Relaxed surfaces of ZnSe (F-43m)

Miller indices refer to the conventional cell with roughly a = 5.7 Å. A slab's termination, or an adsorbate's site, needn't be the most stable one. Unless it was free, the lattice is the bulk crystal's, which may come from another functional.

A (110) slab (5 Se and 5 Zn atoms), relaxed in r2SCAN:
10
Lattice="4.0065 0 0 0 5.666 0 0 0 21.953" pbc="T T F"
Se 2.003 1.429 6.819
Zn 0 0.307 7.448
Zn 2.003 2.706 8.892
Se 0 4.139 8.985
Se 2.003 1.346 10.976
Zn 0 5.57 10.976
Se 0 4.139 12.968
Zn 2.003 2.706 13.061
Zn 0 0.307 14.505
Se 2.003 1.429 15.134

A (110) slab with H added as an adsorbate (1 H, 10 Se and 10 Zn atoms, net moment 1 μB), relaxed in r2SCAN with the first 12 atoms held:
21
Lattice="4.0065 5.666 0 -4.0065 5.666 0 0 0 21.953" pbc="T T F"
Se -2.003 7.095 5.569
Se 2.003 7.095 5.569
Zn 0 0.307 6.198
Zn 0 5.973 6.198
Zn -2.003 8.372 7.642
Zn 2.003 8.372 7.642
Se 0 4.139 7.735
Se 0 9.805 7.735
Zn 0 5.57 9.726
Se -2.003 7.012 9.726
Se 2.003 7.012 9.726
Zn 0 11.236 9.726
Se 0.003 4.161 11.737
Se 0.011 9.817 11.72
Zn -2.002 8.395 11.767
Zn 2.013 8.372 11.809
Zn 0.069 6.009 13.269
Zn 0.015 0.125 13.519
Se 2.071 7.114 13.883
Se -1.917 7.173 13.896
H -3.094 5.137 14.715

A (110) slab with H added as an adsorbate (1 H, 10 Se and 10 Zn atoms, net moment 1 μB), relaxed in r2SCAN with the first 12 atoms held:
21
Lattice="4.0065 5.666 0 -4.0065 5.666 0 0 0 21.953" pbc="T T F"
Se -2.003 7.095 5.569
Se 2.003 7.095 5.569
Zn 0 0.307 6.198
Zn 0 5.973 6.198
Zn -2.003 8.372 7.642
Zn 2.003 8.372 7.642
Se 0 4.139 7.735
Se 0 9.805 7.735
Zn 0 5.57 9.726
Se -2.003 7.012 9.726
Se 2.003 7.012 9.726
Zn 0 11.236 9.726
Se 0.085 9.764 11.726
Se 0.069 4.203 11.751
Zn -1.951 8.377 11.829
H -0.502 1.459 11.911
Zn -1.886 2.689 11.873
Zn 0.039 0.362 13.179
Zn 0.005 6.011 13.312
Se -1.986 7.129 13.931
Se 2.003 7.079 14.03

A (110) slab with H added as an adsorbate (1 H, 10 Se and 10 Zn atoms, net moment 1 μB), relaxed in r2SCAN with the first 12 atoms held:
21
Lattice="4.0065 5.666 0 -4.0065 5.666 0 0 0 21.953" pbc="T T F"
Se -2.003 7.095 5.569
Se 2.003 7.095 5.569
Zn 0 0.307 6.198
Zn 0 5.973 6.198
Zn -2.003 8.372 7.642
Zn 2.003 8.372 7.642
Se 0 4.139 7.735
Se 0 9.805 7.735
Zn 0 5.57 9.726
Se -2.003 7.012 9.726
Se 2.003 7.012 9.726
Zn 0 11.236 9.726
Se 0 4.113 11.698
Se 0 9.823 11.73
Zn -1.981 8.364 11.811
Zn 1.981 8.364 11.811
Zn -0.001 0.333 13.282
Zn -0.001 5.821 13.494
Se -1.994 7.11 13.882
Se 1.992 7.11 13.882
H -0.006 4.414 14.377

A (110) slab with H added as an adsorbate (1 H, 10 Se and 10 Zn atoms, net moment 1 μB), relaxed in r2SCAN with the first 12 atoms held:
21
Lattice="4.0065 5.666 0 -4.0065 5.666 0 0 0 21.953" pbc="T T F"
Se -2.003 7.095 5.569
Se 2.003 7.095 5.569
Zn 0 0.307 6.198
Zn 0 5.973 6.198
Zn -2.003 8.372 7.642
Zn 2.003 8.372 7.642
Se 0 4.139 7.735
Se 0 9.805 7.735
Zn 0 5.57 9.726
Se -2.003 7.012 9.726
Se 2.003 7.012 9.726
Zn 0 11.236 9.726
Se 0.002 4.128 11.722
Zn -1.935 8.48 11.68
Zn 1.967 8.36 11.817
Se 0.027 9.887 11.768
Zn 0.144 5.965 13.229
Se -2.073 6.877 13.615
Zn 3.616 5.356 14.018
Se 1.97 7.195 13.954
H -1.716 7.842 14.666

A (110) slab with H added as an adsorbate (1 H, 10 Se and 10 Zn atoms), relaxed in r2SCAN with the first 12 atoms held:
21
Lattice="4.0065 5.666 0 -4.0065 5.666 0 0 0 21.953" pbc="T T F"
Se -2.003 7.095 5.569
Se 2.003 7.095 5.569
Zn 0 0.307 6.198
Zn 0 5.973 6.198
Zn -2.003 8.372 7.642
Zn 2.003 8.372 7.642
Se 0 4.139 7.735
Se 0 9.805 7.735
Zn 0 5.57 9.726
Se -2.003 7.012 9.726
Se 2.003 7.012 9.726
Zn 0 11.236 9.726
H -1.994 4.132 10.498
Zn -2 2.96 11.649
Se 0.185 4.251 11.8
Zn -1.999 8.303 11.836
Se -0.174 9.915 11.799
Zn -0.063 0.457 13.275
Zn 0.073 6.126 13.275
Se 2.009 7.413 13.782
Se -1.999 7.1 13.937

A (110) slab with H added as an adsorbate (1 H, 10 Se and 10 Zn atoms, net moment 1 μB), relaxed in r2SCAN with the first 12 atoms held:
21
Lattice="4.0065 5.666 0 -4.0065 5.666 0 0 0 21.953" pbc="T T F"
Se -2.003 7.095 5.569
Se 2.003 7.095 5.569
Zn 0 0.307 6.198
Zn 0 5.973 6.198
Zn -2.003 8.372 7.642
Zn 2.003 8.372 7.642
Se 0 4.139 7.735
Se 0 9.805 7.735
Zn 0 5.57 9.726
Se -2.003 7.012 9.726
Se 2.003 7.012 9.726
Zn 0 11.236 9.726
H -2.002 3.934 10.153
Zn -2.003 2.909 11.689
Se 0.085 4.233 11.788
Zn -2.003 8.367 11.816
Se -0.084 9.899 11.788
Zn -0.036 0.435 13.282
Zn 0.038 6.101 13.283
Se 2.004 7.313 13.816
Se -2.003 7.146 13.918

A (110) slab with CO added as an adsorbate (1 C, 1 O, 10 Se and 10 Zn atoms), relaxed in r2SCAN with the first 12 atoms held:
22
Lattice="4.0065 5.666 0 -4.0065 5.666 0 0 0 21.953" pbc="T T F"
Se -2.003 7.095 5.569
Se 2.003 7.095 5.569
Zn 0 0.307 6.198
Zn 0 5.973 6.198
Zn -2.003 8.372 7.642
Zn 2.003 8.372 7.642
Se 0 4.139 7.735
Se 0 9.805 7.735
Zn 0 5.57 9.726
Se -2.003 7.012 9.726
Se 2.003 7.012 9.726
Zn 0 11.236 9.726
Se 0.001 4.144 11.708
Se 0 9.811 11.728
Zn -2.001 8.372 11.799
Zn 2.002 8.374 11.798
Zn 0 0.323 13.259
Zn -0.001 5.79 13.48
Se -1.999 7.104 13.88
Se 2 7.105 13.88
C 0.022 4.562 15.291
O 0.05 4.131 16.328

A (110) slab with CO added as an adsorbate (1 C, 1 O, 10 Se and 10 Zn atoms), relaxed in r2SCAN with the first 12 atoms held:
22
Lattice="4.0065 5.666 0 -4.0065 5.666 0 0 0 21.953" pbc="T T F"
Se -2.003 7.095 5.569
Se 2.003 7.095 5.569
Zn 0 0.307 6.198
Zn 0 5.973 6.198
Zn -2.003 8.372 7.642
Zn 2.003 8.372 7.642
Se 0 4.139 7.735
Se 0 9.805 7.735
Zn 0 5.57 9.726
Se -2.003 7.012 9.726
Se 2.003 7.012 9.726
Zn 0 11.236 9.726
Se 0.001 4.143 11.718
Se 0 9.805 11.719
Zn -2.005 8.376 11.808
Zn 2.006 8.376 11.807
Zn 0 0.311 13.253
Zn 0.002 5.949 13.291
Se -2.003 7.097 13.88
Se 2.005 7.099 13.88
O 0.007 4.336 15.608
C 0.001 3.47 16.332
